Relaxed point defects in GeS (Pnma)

Each is one defect in a periodic cell, named by the atoms that it adds and removes. Nearby atoms may have rearranged, and its site needn't be the most stable one. Unless it was free, the lattice is the bulk crystal's, which may come from another functional.

Rh in place of one Ge atom (Ge23RhS24, charge -2, atomic moments summing to 0.8 μB), loosely relaxed in r2SCAN+rVV10:
48
Lattice="0 -3.6045 -8.8481 0 -10.8135 0 -10.5729 0 -4.4241" pbc="T T T"
Ge -9.434 -9.882 -12.574
Ge -9.454 -6.283 -12.526
Rh -10.165 -13.527 -12.289
S -9.076 -11.586 -10.964
S -8.939 -8.093 -11.029
S -9.039 -4.605 -10.912
Ge -6.723 -11.68 -10.635
Ge -6.679 -4.458 -10.645
Ge -6.532 -8.067 -10.529
S -6.815 -9.891 -8.955
S -6.884 -2.669 -9.011
S -6.785 -6.266 -8.932
S -3.195 -11.731 -8.793
S -3.496 -8.116 -8.794
S -3.204 -4.495 -8.736
Ge -9.163 -6.267 -8.553
Ge -9.196 -9.881 -8.516
Ge -9.225 -2.706 -8.489
Ge -3.824 -9.983 -7.26
Ge -3.748 -2.687 -7.296
Ge -3.824 -6.283 -7.223
S -9 -11.72 -6.91
S -8.967 -8.068 -6.877
S -8.96 -4.496 -6.881
S -1.483 -2.694 -6.451
S -1.57 -9.863 -6.449
S -1.593 -6.342 -6.396
Ge -6.71 -4.468 -6.079
Ge -6.885 -11.526 -5.874
Ge -6.865 -8.25 -5.874
Ge -1.259 -11.665 -4.861
Ge -1.362 -8.108 -4.769
Ge -1.334 -4.573 -4.68
S -7.128 -6.265 -4.496
S -3.727 -4.477 -4.467
S -7.168 -2.678 -4.496
S -3.625 -11.712 -4.363
S -7.877 -9.913 -4.391
S -3.728 -8.163 -4.316
Ge -3.967 -6.291 -2.791
Ge -3.88 -2.719 -2.78
Ge -3.821 -9.955 -2.651
S -1.462 -9.891 -2.258
S -1.661 -6.26 -2.34
S -1.572 -2.715 -2.293
Ge -1.228 -4.511 -0.787
Ge -0.716 -8.333 -0.456
Ge -0.755 -0.634 -0.508

Rh in place of one Ge atom (Ge23RhS24, atomic moments summing to 0.8 μB), loosely relaxed in r2SCAN+rVV10:
48
Lattice="0 -3.6045 -8.8481 0 -10.8135 0 -10.5729 0 -4.4241" pbc="T T T"
Ge -9.391 -9.934 -12.626
Ge -9.401 -6.266 -12.61
Rh -10.088 -13.502 -12.343
S -8.998 -8.108 -11.114
S -9.137 -11.674 -11.037
S -9.102 -4.564 -11.003
Ge -6.742 -11.724 -10.659
Ge -6.716 -4.455 -10.661
Ge -6.599 -8.083 -10.576
S -6.889 -9.92 -9.014
S -6.842 -6.27 -8.989
S -6.891 -2.686 -9.019
S -3.282 -11.743 -8.773
S -3.496 -8.107 -8.769
S -3.288 -4.468 -8.755
Ge -9.228 -9.902 -8.457
Ge -9.191 -6.265 -8.478
Ge -9.21 -2.731 -8.448
Ge -3.775 -2.693 -7.254
Ge -3.892 -9.955 -7.238
Ge -3.889 -6.29 -7.225
S -8.983 -11.741 -6.886
S -8.988 -8.074 -6.86
S -8.926 -4.505 -6.828
S -1.608 -9.86 -6.475
S -1.609 -6.305 -6.476
S -1.455 -2.684 -6.539
Ge -6.67 -4.478 -6.054
Ge -6.847 -11.541 -5.897
Ge -6.853 -8.249 -5.88
Ge -1.224 -11.637 -4.898
Ge -1.323 -8.082 -4.859
Ge -1.21 -4.546 -4.866
S -7.098 -6.288 -4.474
S -7.109 -2.672 -4.484
S -3.582 -11.751 -4.352
S -7.837 -9.918 -4.413
S -3.673 -8.097 -4.313
S -3.548 -4.476 -4.27
Ge -3.913 -9.94 -2.745
Ge -3.871 -6.315 -2.675
Ge -3.829 -2.675 -2.673
S -1.531 -9.889 -2.275
S -1.492 -6.316 -2.093
S -1.435 -2.622 -2.069
Ge -0.936 -8.258 -0.6
Ge -0.96 -0.698 -0.621
Ge -1.144 -4.489 -0.533

Rh in place of one Ge atom (Ge23RhS24, charge +2, atomic moments summing to 0.7 μB), loosely relaxed in r2SCAN+rVV10:
48
Lattice="0 -3.6045 -8.8481 0 -10.8135 0 -10.5729 0 -4.4241" pbc="T T T"
S -9.008 -11.919 -11.556
S -9.03 -4.334 -11.537
S -9.009 -8.107 -11.278
Ge -6.793 -11.765 -10.594
Ge -6.731 -8.12 -10.588
Ge -6.748 -4.465 -10.534
Ge -1.328 -11.73 -9.357
Ge -1.311 -8.102 -9.318
Ge -1.372 -4.438 -9.34
S -7.118 -9.961 -9.047
S -7.057 -6.297 -8.992
S -7.172 -2.679 -8.951
S -3.689 -11.728 -8.797
S -3.678 -8.104 -8.791
S -3.719 -4.502 -8.801
Ge -9.313 -6.341 -8.161
Ge -9.344 -9.94 -8.141
Ge -9.432 -2.717 -8.104
Ge -4.028 -9.923 -7.259
Ge -3.995 -6.305 -7.211
Ge -4.06 -2.706 -7.23
S -8.854 -4.538 -6.651
S -1.732 -9.918 -6.565
S -1.663 -6.293 -6.562
S -1.76 -2.692 -6.553
S -8.811 -8.296 -6.458
S -8.785 -11.54 -6.412
Ge -6.442 -4.471 -6.058
Ge -6.333 -11.72 -6.045
Ge -6.305 -8.058 -6.028
Ge -1.378 -11.706 -4.992
Ge -1.361 -8.121 -4.977
Ge -1.289 -4.475 -5.021
S -6.71 -9.892 -4.495
S -6.809 -6.268 -4.475
S -6.82 -2.691 -4.486
Rh -8.96 -9.933 -4.441
S -3.67 -11.731 -4.3
S -3.684 -8.125 -4.325
S -3.556 -4.522 -4.286
Ge -9.209 -6.301 -4.077
Ge -9.238 -2.707 -4.07
Ge -4.009 -9.927 -2.698
Ge -3.961 -6.325 -2.706
Ge -3.964 -2.74 -2.7
S -1.669 -9.898 -2.122
S -1.615 -6.317 -2.076
S -1.619 -2.667 -2.049

Rh in place of one Ge atom (Ge23RhS24, charge +1), loosely relaxed in HSE06:
48
Lattice="0 -3.6045 -8.8481 0 -10.8135 0 -10.5729 0 -4.4241" pbc="T T T"
Ge -9.426 -9.942 -12.648
Ge -9.443 -6.269 -12.647
Rh -10.11 -13.5 -12.392
S -9.214 -11.762 -11.085
S -9.043 -8.102 -11.126
S -9.212 -4.456 -11.089
Ge -6.796 -11.764 -10.7
Ge -6.667 -8.08 -10.65
Ge -6.786 -4.393 -10.731
Ge -1.125 -8.108 -9.29
S -6.953 -9.942 -9.1
S -6.911 -6.218 -9.106
S -6.94 -2.691 -9.037
S -3.27 -11.769 -8.761
S -3.479 -8.122 -8.794
S -3.241 -4.481 -8.766
Ge -9.25 -9.896 -8.466
Ge -9.206 -6.261 -8.456
Ge -9.233 -2.738 -8.427
Ge -3.863 -9.95 -7.237
Ge -3.854 -6.305 -7.248
Ge -3.737 -2.725 -7.249
S -9.007 -11.733 -6.892
S -8.979 -8.076 -6.893
S -8.917 -4.509 -6.813
S -1.588 -9.874 -6.506
S -1.593 -6.323 -6.503
S -1.441 -2.704 -6.532
Ge -6.686 -4.486 -6.011
Ge -6.896 -11.538 -5.889
Ge -6.874 -8.258 -5.864
Ge -1.162 -11.643 -4.924
Ge -1.273 -8.1 -4.899
Ge -1.127 -4.574 -4.896
S -7.158 -2.664 -4.455
S -3.506 -11.781 -4.364
S -7.882 -9.906 -4.434
S -7.136 -6.307 -4.444
S -3.604 -8.121 -4.316
S -3.452 -4.519 -4.201
Ge -3.87 -9.977 -2.784
Ge -3.821 -6.363 -2.653
Ge -3.768 -2.685 -2.661
S -1.487 -9.916 -2.27
S -1.433 -6.387 -1.99
S -1.383 -2.63 -2.014
Ge -1.021 -8.295 -0.618
Ge -0.981 -0.731 -0.631

Rh in place of one Ge atom (Ge23RhS24, atomic moments summing to 0.8 μB), loosely relaxed in HSE06:
48
Lattice="0 -3.6045 -8.8481 0 -10.8135 0 -10.5729 0 -4.4241" pbc="T T T"
Ge -9.395 -9.92 -12.624
Ge -9.413 -6.285 -12.6
Rh -10.073 -13.501 -12.302
S -8.993 -8.111 -11.092
S -9.164 -11.669 -11.029
S -9.139 -4.566 -10.995
Ge -6.787 -11.73 -10.667
Ge -6.765 -4.451 -10.672
Ge -6.619 -8.088 -10.582
S -6.923 -9.925 -9.026
S -6.864 -6.263 -9.008
S -6.94 -2.689 -9.033
S -3.272 -11.746 -8.775
S -3.489 -8.103 -8.787
S -3.257 -4.457 -8.765
Ge -9.245 -9.886 -8.459
Ge -9.195 -6.265 -8.475
Ge -9.237 -2.73 -8.441
Ge -3.87 -9.948 -7.237
Ge -3.858 -6.28 -7.24
Ge -3.744 -2.694 -7.248
S -9.01 -11.73 -6.887
S -9.003 -8.07 -6.861
S -8.934 -4.503 -6.827
S -1.591 -9.853 -6.488
S -1.596 -6.315 -6.483
S -1.44 -2.688 -6.524
Ge -6.691 -4.477 -6.042
Ge -6.891 -11.519 -5.882
Ge -6.892 -8.28 -5.86
Ge -1.176 -11.629 -4.912
Ge -1.3 -8.087 -4.867
Ge -1.168 -4.557 -4.879
S -7.114 -6.299 -4.467
S -7.139 -2.664 -4.473
S -3.521 -11.756 -4.359
S -7.885 -9.922 -4.388
S -3.635 -8.097 -4.31
S -3.498 -4.485 -4.255
Ge -3.872 -9.951 -2.765
Ge -3.84 -6.316 -2.674
Ge -3.784 -2.673 -2.678
S -1.509 -9.886 -2.291
S -1.477 -6.325 -2.083
S -1.417 -2.623 -2.06
Ge -0.967 -8.235 -0.635
Ge -0.966 -0.707 -0.639
Ge -1.142 -4.492 -0.508

Rh in place of one Ge atom (Ge23RhS24, charge -1), relaxed in HSE06:
48
Lattice="0 -3.6045 -8.8481 0 -10.8135 0 -10.5729 0 -4.4241" pbc="T T T"
Ge -9.383 -9.909 -12.639
Ge -9.391 -6.313 -12.553
Rh -10.169 -13.558 -12.318
S -9.217 -11.721 -11.075
S -8.94 -8.167 -11.07
S -9.042 -4.675 -10.898
Ge -6.827 -11.791 -10.714
Ge -6.711 -4.537 -10.606
Ge -6.566 -8.137 -10.532
S -6.91 -10.003 -9.034
S -6.927 -2.714 -9.039
S -6.805 -6.346 -8.912
S -3.193 -11.705 -8.797
S -3.504 -8.071 -8.778
S -3.281 -4.421 -8.736
Ge -9.244 -9.925 -8.464
Ge -9.166 -6.295 -8.535
Ge -9.235 -2.757 -8.47
Ge -3.842 -9.965 -7.271
Ge -3.773 -2.602 -7.275
Ge -3.834 -6.266 -7.204
S -9.001 -11.771 -6.899
S -9.001 -8.117 -6.861
S -8.929 -4.535 -6.868
S -1.577 -9.828 -6.471
S -1.483 -2.669 -6.509
S -1.581 -6.289 -6.442
Ge -6.685 -4.51 -6.067
Ge -6.907 -11.549 -5.859
Ge -6.915 -8.346 -5.848
Ge -1.196 -11.621 -4.912
Ge -1.316 -8.071 -4.83
Ge -1.257 -4.529 -4.8
S -7.101 -6.331 -4.491
S -7.118 -2.717 -4.477
S -3.553 -11.679 -4.35
S -7.936 -9.981 -4.367
S -3.603 -4.359 -4.357
S -3.653 -8.073 -4.322
Ge -3.838 -9.878 -2.72
Ge -3.865 -6.214 -2.747
Ge -3.817 -2.601 -2.7
S -1.48 -9.855 -2.282
S -1.567 -6.137 -2.296
S -1.437 -2.536 -2.036
Ge -1.186 -4.502 -0.618
Ge -1.027 -0.613 -0.602
Ge -0.706 -8.261 -0.505

Rh in place of one Ge atom (Ge23RhS24, charge -2, atomic moments summing to 0.8 μB), relaxed in HSE06:
48
Lattice="0 -3.6045 -8.8481 0 -10.8135 0 -10.5729 0 -4.4241" pbc="T T T"
Ge -9.41 -9.874 -12.556
Ge -9.433 -6.29 -12.515
Rh -10.171 -13.538 -12.259
S -9.108 -11.598 -10.958
S -8.918 -8.092 -11.013
S -9.065 -4.606 -10.907
Ge -6.764 -11.688 -10.637
Ge -6.722 -4.46 -10.642
Ge -6.532 -8.072 -10.511
S -6.842 -9.904 -8.96
S -6.917 -2.674 -9.022
S -6.798 -6.258 -8.938
S -3.168 -11.749 -8.789
S -3.486 -8.11 -8.804
S -3.169 -4.478 -8.733
Ge -9.165 -6.27 -8.552
Ge -9.212 -9.878 -8.517
Ge -9.243 -2.711 -8.498
Ge -3.805 -9.989 -7.277
Ge -3.731 -2.686 -7.284
Ge -3.791 -6.275 -7.235
S -9.017 -11.72 -6.928
S -8.985 -8.068 -6.883
S -8.959 -4.496 -6.89
S -1.565 -9.861 -6.447
S -1.575 -6.34 -6.39
S -1.476 -2.694 -6.443
Ge -6.724 -4.474 -6.063
Ge -6.926 -11.499 -5.861
Ge -6.903 -8.283 -5.854
Ge -1.238 -11.661 -4.861
Ge -1.345 -8.107 -4.779
Ge -1.326 -4.572 -4.696
S -7.126 -6.282 -4.481
S -3.705 -4.471 -4.473
S -7.169 -2.669 -4.488
S -3.589 -11.699 -4.362
S -7.932 -9.92 -4.385
S -3.7 -8.168 -4.318
Ge -3.949 -6.287 -2.807
Ge -3.858 -2.713 -2.792
Ge -3.793 -9.949 -2.655
S -1.657 -6.257 -2.356
S -1.44 -9.882 -2.262
S -1.557 -2.707 -2.289
Ge -1.219 -4.523 -0.796
Ge -0.726 -8.325 -0.46
Ge -0.789 -0.618 -0.528

Rh in place of one Ge atom (Ge23RhS24, charge -3), relaxed in HSE06:
48
Lattice="0 -3.6045 -8.8481 0 -10.8135 0 -10.5729 0 -4.4241" pbc="T T T"
Ge -9.388 -9.827 -12.504
Ge -9.38 -6.329 -12.475
Rh -10.224 -13.549 -12.231
S -9.025 -11.563 -10.927
S -8.816 -8.075 -10.908
S -9.021 -4.592 -10.907
Ge -6.706 -11.657 -10.589
Ge -6.688 -4.437 -10.616
Ge -6.442 -8.06 -10.427
S -6.909 -2.657 -8.993
S -6.774 -9.897 -8.888
S -6.762 -6.217 -8.891
S -3.202 -11.768 -8.798
S -3.545 -8.12 -8.84
S -3.213 -4.486 -8.702
Ge -9.145 -6.251 -8.572
Ge -9.17 -9.868 -8.549
Ge -9.243 -2.697 -8.492
Ge -3.811 -10.003 -7.298
Ge -3.78 -2.691 -7.264
Ge -3.813 -6.277 -7.229
S -9.018 -11.705 -6.938
S -8.978 -8.051 -6.907
S -8.965 -4.476 -6.88
S -1.555 -9.874 -6.488
S -1.59 -6.363 -6.407
S -1.505 -2.692 -6.427
Ge -6.719 -4.462 -6.076
Ge -6.928 -11.473 -5.869
Ge -6.906 -8.277 -5.868
Ge -1.248 -11.669 -4.879
Ge -1.355 -8.121 -4.809
Ge -1.382 -4.569 -4.65
S -3.782 -4.505 -4.575
S -7.115 -6.272 -4.497
S -7.127 -2.651 -4.493
S -3.601 -11.669 -4.387
S -7.961 -9.906 -4.408
S -3.704 -8.213 -4.328
Ge -4.002 -6.3 -2.877
Ge -3.94 -2.736 -2.898
Ge -3.738 -9.962 -2.612
S -1.728 -6.267 -2.422
S -1.67 -2.779 -2.431
S -1.401 -9.9 -2.203
Ge -1.299 -4.524 -0.871
Ge -0.718 -8.335 -0.403
Ge -0.708 -0.676 -0.447

Rh in place of one Ge atom (Ge23RhS24, charge +2, atomic moments summing to 0.7 μB), loosely relaxed in HSE06:
48
Lattice="0 -3.6045 -8.8481 0 -10.8135 0 -10.5729 0 -4.4241" pbc="T T T"
S -8.971 -11.931 -11.59
S -9.007 -4.317 -11.568
S -8.988 -8.107 -11.292
Ge -6.779 -11.758 -10.595
Ge -6.721 -8.118 -10.574
Ge -6.754 -4.456 -10.533
Ge -1.328 -11.733 -9.366
Ge -1.315 -8.103 -9.323
Ge -1.371 -4.443 -9.347
S -7.145 -9.957 -9.038
S -7.058 -6.292 -8.984
S -7.179 -2.671 -8.942
S -3.674 -11.736 -8.779
S -3.674 -8.108 -8.781
S -3.709 -4.505 -8.789
Ge -9.345 -9.938 -8.108
Ge -9.299 -6.346 -8.149
Ge -9.416 -2.707 -8.084
Ge -4.033 -9.927 -7.256
Ge -3.995 -6.309 -7.206
Ge -4.057 -2.717 -7.226
S -1.751 -9.916 -6.571
S -1.679 -6.295 -6.566
S -8.851 -4.535 -6.648
S -1.774 -2.69 -6.553
S -8.774 -11.537 -6.389
S -8.81 -8.298 -6.429
Ge -6.462 -4.47 -6.056
Ge -6.358 -11.729 -6.048
Ge -6.344 -8.054 -6.033
Ge -1.377 -11.702 -5.002
Ge -1.366 -8.122 -4.986
Ge -1.294 -4.476 -5.036
S -6.704 -9.901 -4.508
S -6.809 -6.266 -4.481
S -6.828 -2.693 -4.487
Rh -8.928 -9.933 -4.443
S -3.654 -11.728 -4.311
S -3.672 -8.127 -4.329
S -3.543 -4.523 -4.286
Ge -9.205 -6.309 -4.07
Ge -9.238 -2.7 -4.062
Ge -4.012 -9.929 -2.716
Ge -3.966 -6.33 -2.72
Ge -3.964 -2.73 -2.719
S -1.69 -9.899 -2.121
S -1.63 -6.317 -2.068
S -1.639 -2.67 -2.047

Al in place of one Ge atom (AlGe23S24, charge -1), relaxed in r2SCAN+rVV10:
48
Lattice="0 -3.6045 -8.8481 0 -10.8135 0 -10.5729 0 -4.4241" pbc="T T T"
Ge -9.363 -9.849 -12.674
Ge -9.335 -6.325 -12.669
Al -9.568 -13.5 -12.522
S -9.06 -11.671 -11.109
S -8.933 -8.082 -11.068
S -9.031 -4.506 -11.105
Ge -6.697 -11.691 -10.531
Ge -6.568 -8.085 -10.469
Ge -6.662 -4.437 -10.531
S -6.95 -9.907 -8.911
S -6.895 -6.251 -8.911
S -6.982 -2.661 -8.922
S -3.314 -11.79 -8.827
S -3.574 -8.136 -8.846
S -3.339 -4.486 -8.76
Ge -9.258 -6.276 -8.384
Ge -9.32 -9.896 -8.349
Ge -9.335 -2.72 -8.322
Ge -3.864 -10.001 -7.307
Ge -3.876 -6.293 -7.265
Ge -3.844 -2.713 -7.242
S -8.993 -8.069 -6.774
S -9.03 -11.718 -6.742
S -8.955 -4.5 -6.746
S -1.598 -9.913 -6.536
S -1.623 -6.343 -6.473
S -1.58 -2.735 -6.406
Ge -6.607 -4.469 -6.056
Ge -6.708 -11.633 -6.023
Ge -6.68 -8.116 -6.016
Ge -1.323 -11.71 -4.899
Ge -1.378 -8.126 -4.906
Ge -1.42 -4.559 -4.725
S -7.304 -9.882 -4.487
S -7.014 -6.286 -4.486
S -6.999 -2.664 -4.477
S -3.806 -4.558 -4.418
S -3.672 -11.697 -4.343
S -3.72 -8.192 -4.317
Ge -3.998 -6.353 -2.757
Ge -3.985 -2.735 -2.798
Ge -3.878 -9.964 -2.66
S -1.649 -6.293 -2.307
S -1.654 -2.762 -2.333
S -1.443 -9.922 -2.216
Ge -1.279 -4.504 -0.75
Ge -0.893 -8.241 -0.631
Ge -0.847 -0.747 -0.603

Al in place of one Ge atom (AlGe23S24, charge +1), relaxed in r2SCAN+rVV10:
48
Lattice="0 -3.6045 -8.8481 0 -10.8135 0 -10.5729 0 -4.4241" pbc="T T T"
Ge -9.376 -9.889 -12.688
Ge -9.394 -6.334 -12.677
Al -9.773 -13.531 -12.179
S -8.973 -8.106 -11.112
S -9.107 -11.646 -11.035
S -9.086 -4.581 -11.02
Ge -6.69 -11.709 -10.579
Ge -6.577 -8.085 -10.554
Ge -6.666 -4.455 -10.591
Ge -1.205 -8.118 -9.346
S -6.902 -9.901 -8.971
S -6.849 -6.275 -8.958
S -6.911 -2.685 -8.966
S -3.441 -11.766 -8.798
S -3.553 -8.124 -8.791
S -3.369 -4.508 -8.816
Ge -9.253 -9.876 -8.424
Ge -9.206 -6.287 -8.422
Ge -9.249 -2.733 -8.383
Ge -3.915 -9.956 -7.219
Ge -3.901 -6.304 -7.239
Ge -3.804 -2.751 -7.249
S -9.01 -11.725 -6.855
S -9.001 -8.068 -6.821
S -8.937 -4.51 -6.787
S -1.593 -9.896 -6.534
S -1.595 -6.319 -6.548
S -1.419 -2.712 -6.536
Ge -6.657 -4.466 -6.052
Ge -6.81 -11.593 -5.96
Ge -6.796 -8.172 -5.961
Ge -1.211 -11.65 -4.93
Ge -1.307 -8.102 -4.933
Ge -1.17 -4.578 -4.922
S -7.688 -9.905 -4.477
S -7.06 -6.287 -4.479
S -7.091 -2.666 -4.482
S -3.573 -11.769 -4.396
S -3.661 -8.121 -4.373
S -3.519 -4.512 -4.292
Ge -3.941 -9.966 -2.817
Ge -3.922 -6.344 -2.744
Ge -3.844 -2.696 -2.73
S -1.568 -9.902 -2.287
S -1.544 -6.342 -2.094
S -1.459 -2.67 -2.099
Ge -1.149 -8.19 -0.655
Ge -1.076 -0.793 -0.682

Al in place of one Ge atom (AlGe23S24, atomic moments summing to 0.5 μB), loosely relaxed in r2SCAN+rVV10:
48
Lattice="0 -3.6045 -8.8481 0 -10.8135 0 -10.5729 0 -4.4241" pbc="T T T"
Ge -9.323 -9.877 -12.725
Ge -9.327 -6.316 -12.714
Al -9.52 -13.505 -12.476
S -9.046 -11.667 -11.125
S -8.949 -8.095 -11.135
S -9.041 -4.522 -11.116
Ge -6.654 -11.692 -10.557
Ge -6.64 -4.456 -10.564
Ge -6.578 -8.077 -10.527
S -6.923 -2.672 -8.955
S -6.919 -9.896 -8.948
S -6.885 -6.266 -8.947
S -3.485 -11.773 -8.784
S -3.596 -8.14 -8.792
S -3.474 -4.511 -8.768
Ge -9.262 -9.895 -8.359
Ge -9.234 -6.284 -8.372
Ge -9.263 -2.707 -8.346
Ge -3.941 -9.969 -7.224
Ge -3.947 -6.331 -7.223
Ge -3.898 -2.74 -7.215
S -8.97 -11.723 -6.777
S -8.958 -8.075 -6.776
S -8.923 -4.492 -6.76
S -1.627 -9.912 -6.542
S -1.639 -6.325 -6.522
S -1.564 -2.717 -6.496
Ge -6.603 -4.465 -6.072
Ge -6.683 -11.645 -6.027
Ge -6.666 -8.104 -6.039
Ge -1.299 -11.696 -4.933
Ge -1.321 -8.118 -4.944
Ge -1.304 -4.545 -4.886
S -7.292 -9.879 -4.507
S -6.986 -6.276 -4.494
S -6.995 -2.674 -4.484
S -3.65 -11.743 -4.354
S -3.672 -8.149 -4.35
S -3.655 -4.528 -4.337
Ge -3.964 -9.953 -2.762
Ge -3.948 -6.35 -2.745
Ge -3.933 -2.722 -2.738
S -1.575 -9.923 -2.176
S -1.59 -6.329 -2.141
S -1.58 -2.708 -2.149
Ge -1.13 -8.196 -0.58
Ge -1.264 -4.509 -0.577
Ge -1.105 -0.822 -0.575

Al in place of one Ge atom (AlGe23S24, charge +1), relaxed in HSE06:
48
Lattice="0 -3.6045 -8.8481 0 -10.8135 0 -10.5729 0 -4.4241" pbc="T T T"
Ge -9.371 -9.894 -12.693
Ge -9.387 -6.329 -12.676
Al -9.765 -13.53 -12.165
S -8.974 -8.109 -11.12
S -9.113 -11.637 -11.034
S -9.093 -4.588 -11.017
Ge -6.71 -11.709 -10.577
Ge -6.685 -4.451 -10.593
Ge -6.596 -8.08 -10.548
Ge -1.213 -8.113 -9.345
S -6.915 -9.901 -8.977
S -6.862 -6.265 -8.966
S -6.929 -2.685 -8.97
S -3.43 -11.76 -8.8
S -3.548 -8.127 -8.796
S -3.366 -4.521 -8.818
Ge -9.25 -9.877 -8.42
Ge -9.202 -6.288 -8.416
Ge -9.255 -2.732 -8.387
Ge -3.772 -2.756 -7.267
Ge -3.908 -9.953 -7.224
Ge -3.892 -6.314 -7.242
S -9.011 -11.73 -6.861
S -9.004 -8.07 -6.822
S -8.924 -4.506 -6.787
S -1.596 -9.892 -6.537
S -1.599 -6.328 -6.542
S -1.413 -2.704 -6.523
Ge -6.809 -8.169 -5.959
Ge -6.653 -4.47 -6.046
Ge -6.832 -11.585 -5.948
Ge -1.198 -11.639 -4.926
Ge -1.297 -8.106 -4.93
Ge -1.168 -4.582 -4.926
S -7.698 -9.892 -4.481
S -7.065 -6.287 -4.474
S -7.096 -2.669 -4.48
S -3.552 -11.778 -4.401
S -3.645 -8.121 -4.374
S -3.501 -4.511 -4.29
Ge -3.921 -9.968 -2.828
Ge -3.91 -6.346 -2.746
Ge -3.836 -2.699 -2.727
S -1.566 -9.904 -2.285
S -1.544 -6.344 -2.084
S -1.463 -2.663 -2.092
Ge -1.162 -8.201 -0.66
Ge -1.099 -0.787 -0.681

Al in place of one Ge atom (AlGe23S24, atomic moments summing to 0.5 μB), relaxed in HSE06:
48
Lattice="0 -3.6045 -8.8481 0 -10.8135 0 -10.5729 0 -4.4241" pbc="T T T"
Ge -9.322 -9.883 -12.721
Ge -9.326 -6.318 -12.714
Al -9.438 -13.51 -12.496
S -9.055 -11.674 -11.118
S -8.949 -8.099 -11.129
S -9.042 -4.526 -11.111
Ge -6.667 -4.462 -10.562
Ge -6.689 -11.688 -10.55
Ge -6.6 -8.085 -10.52
S -6.969 -2.678 -8.965
S -6.949 -9.897 -8.942
S -6.899 -6.269 -8.949
S -3.481 -11.763 -8.79
S -3.59 -8.136 -8.804
S -3.473 -4.505 -8.783
Ge -9.282 -9.894 -8.354
Ge -9.238 -6.29 -8.366
Ge -9.294 -2.714 -8.339
Ge -3.916 -9.966 -7.231
Ge -3.922 -6.317 -7.237
Ge -3.875 -2.733 -7.214
S -8.985 -11.717 -6.776
S -8.972 -8.082 -6.765
S -8.928 -4.503 -6.756
S -1.615 -9.909 -6.536
S -1.631 -6.319 -6.521
S -1.569 -2.725 -6.487
Ge -6.622 -4.47 -6.057
Ge -6.701 -11.651 -6.044
Ge -6.682 -8.102 -6.044
Ge -1.281 -11.7 -4.936
Ge -1.319 -8.114 -4.938
Ge -1.306 -4.541 -4.888
S -7.248 -9.885 -4.51
S -6.996 -6.288 -4.482
S -7.008 -2.668 -4.483
S -3.614 -11.737 -4.347
S -3.654 -8.146 -4.343
S -3.647 -4.531 -4.33
Ge -3.918 -9.949 -2.751
Ge -3.937 -6.348 -2.747
Ge -3.914 -2.722 -2.742
S -1.567 -9.914 -2.181
S -1.594 -6.324 -2.152
S -1.57 -2.698 -2.154
Ge -1.149 -8.165 -0.587
Ge -1.266 -4.51 -0.578
Ge -1.135 -0.84 -0.585

Al in place of one Ge atom (AlGe23S24, charge -1), loosely relaxed in HSE06:
48
Lattice="0 -3.6045 -8.8481 0 -10.8135 0 -10.5729 0 -4.4241" pbc="T T T"
Ge -9.351 -9.853 -12.675
Ge -9.328 -6.324 -12.669
Al -9.559 -13.508 -12.533
S -9.067 -11.676 -11.114
S -8.924 -8.086 -11.073
S -9.033 -4.51 -11.103
Ge -6.711 -11.685 -10.539
Ge -6.572 -8.084 -10.472
Ge -6.675 -4.44 -10.532
S -6.959 -9.907 -8.912
S -6.907 -6.253 -8.917
S -6.998 -2.656 -8.93
S -3.315 -11.798 -8.819
S -3.572 -8.132 -8.844
S -3.328 -4.488 -8.752
Ge -9.319 -9.896 -8.356
Ge -9.261 -6.28 -8.383
Ge -9.334 -2.719 -8.32
Ge -3.852 -10.003 -7.312
Ge -3.877 -6.293 -7.263
Ge -3.833 -2.72 -7.24
S -8.987 -8.075 -6.774
S -8.947 -4.504 -6.751
S -9.028 -11.714 -6.747
S -1.603 -9.913 -6.521
S -1.633 -6.329 -6.462
S -1.583 -2.737 -6.393
Ge -6.615 -4.466 -6.055
Ge -6.723 -11.632 -6.009
Ge -6.69 -8.109 -6.01
Ge -1.322 -11.712 -4.895
Ge -1.37 -8.12 -4.909
Ge -1.426 -4.552 -4.715
S -7.301 -9.875 -4.49
S -7.017 -6.278 -4.483
S -7.002 -2.667 -4.472
S -3.807 -4.56 -4.429
S -3.658 -11.697 -4.338
S -3.701 -8.197 -4.313
Ge -3.973 -6.343 -2.769
Ge -3.958 -2.75 -2.805
Ge -3.864 -9.965 -2.664
S -1.647 -6.304 -2.305
S -1.651 -2.756 -2.331
S -1.439 -9.914 -2.209
Ge -1.298 -4.508 -0.773
Ge -0.917 -8.239 -0.627
Ge -0.867 -0.737 -0.602

Cr in place of one Ge atom (CrGe23S24, charge +4, atomic moments summing to 3.3 μB), loosely relaxed in r2SCAN+rVV10:
48
Lattice="0 -3.6045 -8.8481 0 -10.8135 0 -10.5729 0 -4.4241" pbc="T T T"
Ge -9.541 -9.895 -12.58
Ge -9.54 -6.38 -12.559
Cr -9.959 -13.53 -12.349
S -9.114 -11.699 -11.075
S -9.027 -8.133 -11.053
S -9.124 -4.562 -11.077
Ge -6.706 -11.688 -10.712
Ge -6.607 -8.066 -10.664
Ge -6.708 -4.445 -10.745
S -6.878 -9.891 -9.079
S -6.855 -6.247 -9.082
S -6.916 -2.678 -9.107
S -3.37 -11.716 -8.767
S -3.387 -4.504 -8.767
S -3.337 -8.115 -8.723
Ge -9.182 -9.915 -8.477
Ge -9.152 -6.309 -8.471
Ge -9.191 -2.73 -8.44
Ge -3.864 -9.93 -7.191
Ge -3.856 -6.312 -7.19
Ge -3.816 -2.704 -7.245
S -8.983 -11.733 -6.921
S -8.973 -8.101 -6.922
S -8.932 -4.524 -6.892
S -1.457 -2.694 -6.534
S -1.564 -9.882 -6.439
S -1.555 -6.288 -6.449
Ge -6.684 -4.509 -6.019
Ge -6.8 -11.642 -5.926
Ge -6.797 -8.217 -5.899
Ge -1.196 -11.666 -4.881
Ge -1.264 -8.082 -4.86
Ge -1.147 -4.507 -4.896
S -7.695 -9.942 -4.474
S -7.273 -6.301 -4.512
S -7.287 -2.72 -4.515
S -3.547 -11.773 -4.324
S -3.593 -8.104 -4.288
S -3.466 -4.51 -4.246
Ge -3.943 -9.958 -2.765
Ge -3.851 -6.319 -2.668
Ge -3.843 -2.72 -2.682
S -1.575 -9.901 -2.214
S -1.458 -6.315 -2.066
S -1.452 -2.652 -2.071
Ge -1.124 -8.179 -0.624
Ge -1.078 -4.482 -0.555
Ge -1.137 -0.794 -0.619
